Relaxed structures from a DFT study of CF3C(O)2CHC(CF3)O adsorbed on Rh(211)

They can include metastable forms and reference structures, such as a clean host or a free molecule. Learned potentials proposed many of the starting structures, and made any amorphous part.

A slab (C5F6HO3Rh120), relaxed in rev-vdW-DF2 with the first 60 atoms held:
135
Lattice="13.4753 0 0 -2.6951 13.2031 0 0 0 25" pbc="T T F"
Rh 6.738 0 6
Rh -0.27 1.32 6
Rh 6.199 2.641 6
Rh -0.808 3.961 6
Rh 5.66 5.281 6
Rh -1.347 6.601 6
Rh 5.121 7.922 6
Rh -1.887 9.242 6
Rh 4.582 10.562 6
Rh -2.426 11.883 6
Rh 2.156 0.44 6.778
Rh 8.624 1.76 6.778
Rh 1.617 3.081 6.778
Rh 8.085 4.401 6.778
Rh 1.078 5.721 6.778
Rh 7.546 7.042 6.778
Rh 0.539 8.362 6.778
Rh 7.007 9.682 6.778
Rh 0 11.002 6.778
Rh 6.468 12.323 6.778
Rh 11.05 0.88 7.556
Rh 4.043 2.2 7.556
Rh 10.511 3.521 7.556
Rh 3.504 4.841 7.556
Rh 9.972 6.161 7.556
Rh 2.965 7.482 7.556
Rh 9.433 8.802 7.556
Rh 2.426 10.122 7.556
Rh 8.894 11.443 7.556
Rh 1.887 12.763 7.556
Rh 0 0 8.334
Rh 6.468 1.32 8.334
Rh -0.539 2.641 8.334
Rh 5.929 3.961 8.334
Rh -1.078 5.281 8.334
Rh 5.39 6.601 8.334
Rh -1.617 7.922 8.334
Rh 4.851 9.242 8.334
Rh -2.156 10.562 8.334
Rh 4.312 11.883 8.334
Rh 8.894 0.44 9.112
Rh 1.887 1.76 9.112
Rh 8.355 3.081 9.112
Rh 1.347 4.401 9.112
Rh 7.816 5.721 9.112
Rh 0.808 7.042 9.112
Rh 7.277 8.362 9.112
Rh 0.27 9.682 9.112
Rh 6.738 11.002 9.112
Rh -0.269 12.323 9.112
Rh 4.312 0.88 9.89
Rh 10.78 2.2 9.89
Rh 3.773 3.521 9.89
Rh 10.241 4.841 9.89
Rh 3.234 6.161 9.89
Rh 9.702 7.482 9.89
Rh 2.695 8.802 9.89
Rh 9.163 10.122 9.89
Rh 2.156 11.443 9.89
Rh 8.624 12.763 9.89
Rh 13.183 1.314 10.648
Rh 6.179 2.636 10.649
Rh 5.64 5.277 10.648
Rh 5.113 7.921 10.642
Rh 4.562 10.556 10.648
Rh 11.026 11.877 10.646
Rh 4.023 13.199 10.649
Rh 12.638 3.967 10.689
Rh 12.104 6.593 10.678
Rh 11.561 9.223 10.687
Rh 2.122 0.428 11.387
Rh 8.593 1.757 11.394
Rh 1.584 3.071 11.389
Rh 8.053 4.394 11.399
Rh 1.058 5.714 11.377
Rh 7.517 7.032 11.395
Rh 0.506 8.351 11.406
Rh 6.978 9.673 11.395
Rh -0.034 10.992 11.392
Rh 6.438 12.318 11.39
Rh 11.046 0.893 12.18
Rh 4.037 2.193 12.171
Rh 10.498 3.54 12.206
Rh 3.506 4.836 12.17
Rh 9.954 6.158 12.178
Rh 2.945 7.48 12.184
Rh 9.418 8.789 12.206
Rh 2.422 10.125 12.171
Rh 8.89 11.439 12.179
Rh 1.883 12.763 12.172
Rh 6.459 1.312 13.029
Rh -0.532 2.621 13.029
Rh 5.922 3.957 13.027
Rh 5.387 6.616 13.015
Rh 4.832 9.253 13.016
Rh -2.158 10.576 13.025
Rh 4.314 11.886 13.032
Rh 10.78 13.199 13.032
Rh -1.047 5.251 13.116
Rh -1.599 7.952 13.067
Rh 8.875 0.438 13.689
Rh 1.88 1.742 13.693
Rh 8.309 3.054 13.692
Rh 1.391 4.352 13.682
Rh 7.769 5.717 13.681
Rh 0.863 7.039 13.72
Rh 7.252 8.369 13.684
Rh 0.283 9.712 13.699
Rh 6.712 11.002 13.686
Rh -0.28 12.324 13.693
Rh 4.261 0.864 14.412
Rh 10.709 2.178 14.418
Rh 3.746 3.492 14.413
Rh 3.237 6.14 14.409
Rh 2.666 8.803 14.414
Rh 9.082 10.147 14.415
Rh 2.115 11.446 14.412
Rh 8.556 12.754 14.41
Rh 10.154 4.795 14.462
Rh 9.555 7.49 14.505
O -0.366 5.994 15.048
O 11.526 7.696 15.181
C 12.098 6.59 15.827
C 11.133 5.469 16.208
O 9.086 6.793 16.377
C 9.759 5.683 16.549
H 11.638 4.628 16.693
F 0.192 8.131 16.837
F 7.778 4.473 17.107
C -0.699 7.155 17.121
F 9.685 3.492 17.545
C 9.054 4.694 17.486
F -0.04 6.178 17.784
F 11.845 7.669 17.949
F 9.027 5.197 18.743

A slab (C5F6HO3Rh120), relaxed in rev-vdW-DF2 with the first 60 atoms held:
135
Lattice="13.4753 0 0 -2.6951 13.2031 0 0 0 25" pbc="T T F"
Rh 6.738 0 6
Rh -0.27 1.32 6
Rh 6.199 2.641 6
Rh -0.808 3.961 6
Rh 5.66 5.281 6
Rh -1.347 6.601 6
Rh 5.121 7.922 6
Rh -1.887 9.242 6
Rh 4.582 10.562 6
Rh -2.426 11.883 6
Rh 2.156 0.44 6.778
Rh 8.624 1.76 6.778
Rh 1.617 3.081 6.778
Rh 8.085 4.401 6.778
Rh 1.078 5.721 6.778
Rh 7.546 7.042 6.778
Rh 0.539 8.362 6.778
Rh 7.007 9.682 6.778
Rh 0 11.002 6.778
Rh 6.468 12.323 6.778
Rh 11.05 0.88 7.556
Rh 4.043 2.2 7.556
Rh 10.511 3.521 7.556
Rh 3.504 4.841 7.556
Rh 9.972 6.161 7.556
Rh 2.965 7.482 7.556
Rh 9.433 8.802 7.556
Rh 2.426 10.122 7.556
Rh 8.894 11.443 7.556
Rh 1.887 12.763 7.556
Rh 0 0 8.334
Rh 6.468 1.32 8.334
Rh -0.539 2.641 8.334
Rh 5.929 3.961 8.334
Rh -1.078 5.281 8.334
Rh 5.39 6.601 8.334
Rh -1.617 7.922 8.334
Rh 4.851 9.242 8.334
Rh -2.156 10.562 8.334
Rh 4.312 11.883 8.334
Rh 8.894 0.44 9.112
Rh 1.887 1.76 9.112
Rh 8.355 3.081 9.112
Rh 1.347 4.401 9.112
Rh 7.816 5.721 9.112
Rh 0.808 7.042 9.112
Rh 7.277 8.362 9.112
Rh 0.27 9.682 9.112
Rh 6.738 11.002 9.112
Rh -0.269 12.323 9.112
Rh 4.312 0.88 9.89
Rh 10.78 2.2 9.89
Rh 3.773 3.521 9.89
Rh 10.241 4.841 9.89
Rh 3.234 6.161 9.89
Rh 9.702 7.482 9.89
Rh 2.695 8.802 9.89
Rh 9.163 10.122 9.89
Rh 2.156 11.443 9.89
Rh 8.624 12.763 9.89
Rh 5.654 5.28 10.647
Rh 11.569 9.24 10.643
Rh 11.032 11.879 10.645
Rh 6.715 -0.001 10.653
Rh 13.176 1.325 10.678
Rh 6.176 2.635 10.654
Rh 12.639 3.956 10.677
Rh 12.105 6.587 10.677
Rh 5.094 7.914 10.664
Rh 4.558 10.558 10.653
Rh 2.128 0.441 11.388
Rh 8.592 1.757 11.398
Rh 1.586 3.074 11.398
Rh 8.055 4.393 11.399
Rh 1.048 5.72 11.398
Rh 7.521 7.034 11.392
Rh 0.515 8.352 11.39
Rh 6.969 9.673 11.392
Rh -0.031 10.998 11.385
Rh 6.428 12.317 11.398
Rh 11.038 0.869 12.178
Rh 4.049 2.228 12.213
Rh 10.497 3.519 12.171
Rh 3.524 4.844 12.166
Rh 9.964 6.17 12.179
Rh 2.97 7.447 12.222
Rh 9.425 8.807 12.172
Rh 2.423 10.113 12.178
Rh 8.888 11.441 12.172
Rh 1.885 12.769 12.176
Rh 6.477 1.322 13.03
Rh 5.94 3.973 13.025
Rh 5.381 6.604 13.03
Rh 11.847 7.944 13.017
Rh 4.854 9.241 13.042
Rh 11.313 10.566 13.029
Rh 4.299 11.874 13.027
Rh -2.69 13.187 13.022
Rh -0.497 2.622 13.083
Rh -1.037 5.307 13.079
Rh 8.893 0.446 13.698
Rh 1.915 1.704 13.685
Rh 8.358 3.086 13.705
Rh 1.367 4.365 13.669
Rh 7.823 5.717 13.698
Rh 0.779 7.112 13.679
Rh 7.256 8.354 13.689
Rh 0.245 9.702 13.689
Rh 6.714 11.002 13.688
Rh -0.279 12.304 13.689
Rh 4.278 0.844 14.415
Rh 10.679 2.163 14.447
Rh 9.632 7.501 14.414
Rh 2.632 8.829 14.416
Rh 9.098 10.111 14.408
Rh 2.101 11.437 14.412
Rh 8.565 12.72 14.412
Rh 3.754 3.478 14.46
Rh 10.149 4.852 14.451
Rh 3.11 6.153 14.482
O 12.561 2.76 15.167
O 12.148 5.079 15.185
C 0.91 4.131 15.69
C -0.641 4.017 15.776
H 1.315 3.147 15.988
O 3.183 4.787 16.138
C 1.89 5.167 16.107
F 0.43 6.921 16.815
C 1.565 6.261 17.132
F 11.024 3.371 17.242
C 12.293 3.862 17.243
F 2.56 7.176 17.24
F -0.414 3.001 17.944
F 12.259 5.033 17.898
F 1.408 5.708 18.357

A slab (C5F6HO3Rh120), relaxed in rev-vdW-DF2 with the first 60 atoms held:
135
Lattice="13.4753 0 0 -2.6951 13.2031 0 0 0 25" pbc="T T F"
Rh 6.738 0 6
Rh -0.27 1.32 6
Rh 6.199 2.641 6
Rh -0.808 3.961 6
Rh 5.66 5.281 6
Rh -1.347 6.601 6
Rh 5.121 7.922 6
Rh -1.887 9.242 6
Rh 4.582 10.562 6
Rh -2.426 11.883 6
Rh 2.156 0.44 6.778
Rh 8.624 1.76 6.778
Rh 1.617 3.081 6.778
Rh 8.085 4.401 6.778
Rh 1.078 5.721 6.778
Rh 7.546 7.042 6.778
Rh 0.539 8.362 6.778
Rh 7.007 9.682 6.778
Rh 0 11.002 6.778
Rh 6.468 12.323 6.778
Rh 11.05 0.88 7.556
Rh 4.043 2.2 7.556
Rh 10.511 3.521 7.556
Rh 3.504 4.841 7.556
Rh 9.972 6.161 7.556
Rh 2.965 7.482 7.556
Rh 9.433 8.802 7.556
Rh 2.426 10.122 7.556
Rh 8.894 11.443 7.556
Rh 1.887 12.763 7.556
Rh 0 0 8.334
Rh 6.468 1.32 8.334
Rh -0.539 2.641 8.334
Rh 5.929 3.961 8.334
Rh -1.078 5.281 8.334
Rh 5.39 6.601 8.334
Rh -1.617 7.922 8.334
Rh 4.851 9.242 8.334
Rh -2.156 10.562 8.334
Rh 4.312 11.883 8.334
Rh 8.894 0.44 9.112
Rh 1.887 1.76 9.112
Rh 8.355 3.081 9.112
Rh 1.347 4.401 9.112
Rh 7.816 5.721 9.112
Rh 0.808 7.042 9.112
Rh 7.277 8.362 9.112
Rh 0.27 9.682 9.112
Rh 6.738 11.002 9.112
Rh -0.269 12.323 9.112
Rh 4.312 0.88 9.89
Rh 10.78 2.2 9.89
Rh 3.773 3.521 9.89
Rh 10.241 4.841 9.89
Rh 3.234 6.161 9.89
Rh 9.702 7.482 9.89
Rh 2.695 8.802 9.89
Rh 9.163 10.122 9.89
Rh 2.156 11.443 9.89
Rh 8.624 12.763 9.89
Rh 6.177 2.637 10.647
Rh 5.653 5.28 10.639
Rh 5.105 7.918 10.648
Rh 11.573 9.235 10.647
Rh 4.562 10.56 10.648
Rh 11.032 11.878 10.648
Rh 4.021 13.2 10.65
Rh 13.178 1.329 10.681
Rh 12.64 3.958 10.681
Rh 12.108 6.587 10.678
Rh 2.121 0.437 11.39
Rh 8.589 1.754 11.393
Rh 1.581 3.083 11.422
Rh 8.054 4.392 11.392
Rh 1.048 5.715 11.428
Rh 7.517 7.035 11.39
Rh 0.51 8.34 11.423
Rh 6.975 9.676 11.389
Rh -0.034 10.991 11.389
Rh 6.43 12.317 11.395
Rh 11.039 0.868 12.177
Rh 4.045 2.203 12.169
Rh 10.494 3.516 12.169
Rh 3.51 4.853 12.174
Rh 9.958 6.171 12.176
Rh 2.956 7.484 12.166
Rh 9.429 8.806 12.172
Rh 2.418 10.117 12.168
Rh 8.891 11.441 12.173
Rh 1.88 12.759 12.168
Rh 6.463 1.315 13.022
Rh 5.929 3.973 13.015
Rh 5.38 6.615 13.013
Rh 11.846 7.94 13.015
Rh 4.857 9.245 13.032
Rh 11.317 10.566 13.034
Rh 4.295 11.869 13.024
Rh -2.691 13.192 13.025
Rh -0.497 2.63 13.091
Rh -1.05 5.305 13.065
Rh 8.878 0.436 13.69
Rh 1.92 1.729 13.696
Rh 8.329 3.07 13.69
Rh 7.79 5.726 13.686
Rh 7.253 8.357 13.683
Rh 0.255 9.693 13.693
Rh 6.713 11.002 13.685
Rh -0.281 12.312 13.691
Rh 1.404 4.385 13.779
Rh 0.822 7.066 13.77
Rh 4.281 0.849 14.409
Rh 10.638 2.15 14.438
Rh 3.795 3.475 14.407
Rh 10.062 4.828 14.433
Rh 3.271 6.163 14.412
Rh 9.62 7.496 14.412
Rh 2.678 8.84 14.404
Rh 9.094 10.111 14.409
Rh 2.101 11.439 14.408
Rh 8.558 12.72 14.412
O 11.995 5.057 15.133
O 12.491 2.752 15.177
C -0.792 4.019 15.76
C 0.715 4.294 15.79
O 0.675 6.734 15.866
C 1.213 5.606 16.158
H 1.232 3.474 16.302
F 3.153 6.712 17.077
F 10.812 3.615 17.243
C 12.134 3.924 17.226
C 2.286 5.676 17.274
F 3.026 4.544 17.376
F 12.785 2.968 17.923
F 12.288 5.095 17.874
F 1.689 5.879 18.465

A slab (C5F6HO3Rh120), relaxed in rev-vdW-DF2 with the first 60 atoms held:
135
Lattice="13.4753 0 0 -2.6951 13.2031 0 0 0 25" pbc="T T F"
Rh 6.738 0 6
Rh -0.27 1.32 6
Rh 6.199 2.641 6
Rh -0.808 3.961 6
Rh 5.66 5.281 6
Rh -1.347 6.601 6
Rh 5.121 7.922 6
Rh -1.887 9.242 6
Rh 4.582 10.562 6
Rh -2.426 11.883 6
Rh 2.156 0.44 6.778
Rh 8.624 1.76 6.778
Rh 1.617 3.081 6.778
Rh 8.085 4.401 6.778
Rh 1.078 5.721 6.778
Rh 7.546 7.042 6.778
Rh 0.539 8.362 6.778
Rh 7.007 9.682 6.778
Rh 0 11.002 6.778
Rh 6.468 12.323 6.778
Rh 11.05 0.88 7.556
Rh 4.043 2.2 7.556
Rh 10.511 3.521 7.556
Rh 3.504 4.841 7.556
Rh 9.972 6.161 7.556
Rh 2.965 7.482 7.556
Rh 9.433 8.802 7.556
Rh 2.426 10.122 7.556
Rh 8.894 11.443 7.556
Rh 1.887 12.763 7.556
Rh 0 0 8.334
Rh 6.468 1.32 8.334
Rh -0.539 2.641 8.334
Rh 5.929 3.961 8.334
Rh -1.078 5.281 8.334
Rh 5.39 6.601 8.334
Rh -1.617 7.922 8.334
Rh 4.851 9.242 8.334
Rh -2.156 10.562 8.334
Rh 4.312 11.883 8.334
Rh 8.894 0.44 9.112
Rh 1.887 1.76 9.112
Rh 8.355 3.081 9.112
Rh 1.347 4.401 9.112
Rh 7.816 5.721 9.112
Rh 0.808 7.042 9.112
Rh 7.277 8.362 9.112
Rh 0.27 9.682 9.112
Rh 6.738 11.002 9.112
Rh -0.269 12.323 9.112
Rh 4.312 0.88 9.89
Rh 10.78 2.2 9.89
Rh 3.773 3.521 9.89
Rh 10.241 4.841 9.89
Rh 3.234 6.161 9.89
Rh 9.702 7.482 9.89
Rh 2.695 8.802 9.89
Rh 9.163 10.122 9.89
Rh 2.156 11.443 9.89
Rh 8.624 12.763 9.89
Rh 12.645 3.959 10.649
Rh 12.12 6.6 10.642
Rh 11.571 9.239 10.647
Rh 4.557 10.559 10.648
Rh 11.031 11.88 10.648
Rh 4.019 13.2 10.645
Rh 13.185 1.317 10.65
Rh 6.166 2.648 10.687
Rh 5.634 5.281 10.678
Rh 5.095 7.905 10.69
Rh 2.124 0.437 11.395
Rh 8.588 1.755 11.391
Rh 1.585 3.076 11.395
Rh 8.05 4.399 11.407
Rh 1.046 5.713 11.399
Rh 7.525 7.041 11.377
Rh 0.511 8.354 11.393
Rh 6.974 9.679 11.389
Rh -0.029 10.995 11.39
Rh 6.431 12.318 11.388
Rh 11.044 0.879 12.173
Rh 4.022 2.207 12.206
Rh 10.509 3.519 12.172
Rh 3.486 4.837 12.178
Rh 9.949 6.157 12.183
Rh 2.961 7.46 12.205
Rh 9.435 8.809 12.169
Rh 2.427 10.111 12.18
Rh 8.887 11.447 12.171
Rh 1.882 12.766 12.179
Rh 6.471 1.312 13.025
Rh 12.932 2.635 13.024
Rh 12.383 5.29 13.023
Rh 11.853 7.929 13.017
Rh 4.85 9.268 13.029
Rh -2.152 10.564 13.03
Rh 4.308 11.891 13.031
Rh 10.765 13.189 13.024
Rh 5.958 3.944 13.068
Rh 5.406 6.648 13.117
Rh 8.883 0.436 13.694
Rh 1.867 1.746 13.686
Rh 8.38 3.059 13.698
Rh 1.3 4.387 13.681
Rh 7.863 5.745 13.722
Rh 0.755 7.049 13.691
Rh 7.297 8.425 13.682
Rh 0.253 9.68 13.689
Rh 6.724 11.02 13.693
Rh -0.294 12.316 13.685
Rh 4.25 0.827 14.415
Rh 10.743 2.181 14.413
Rh 10.218 4.83 14.412
Rh 9.693 7.504 14.41
Rh 2.62 8.795 14.417
Rh 9.128 10.138 14.412
Rh 2.09 11.425 14.41
Rh 8.569 12.758 14.412
Rh 3.64 3.456 14.505
Rh 3.134 6.167 14.461
O 6.324 6.226 15.051
O 5.534 4.04 15.18
C 5.626 5.281 15.828
C 4.298 5.933 16.206
O 2.936 3.911 16.378
C 3.118 5.197 16.547
H 4.432 6.905 16.691
F 7.671 4.476 16.841
C 6.468 5.024 17.123
F 0.819 5.526 17.104
C 2.079 5.832 17.481
F 2.182 7.186 17.531
F 6.69 6.181 17.789
F 5.811 4.185 17.948
F 2.254 5.368 18.741
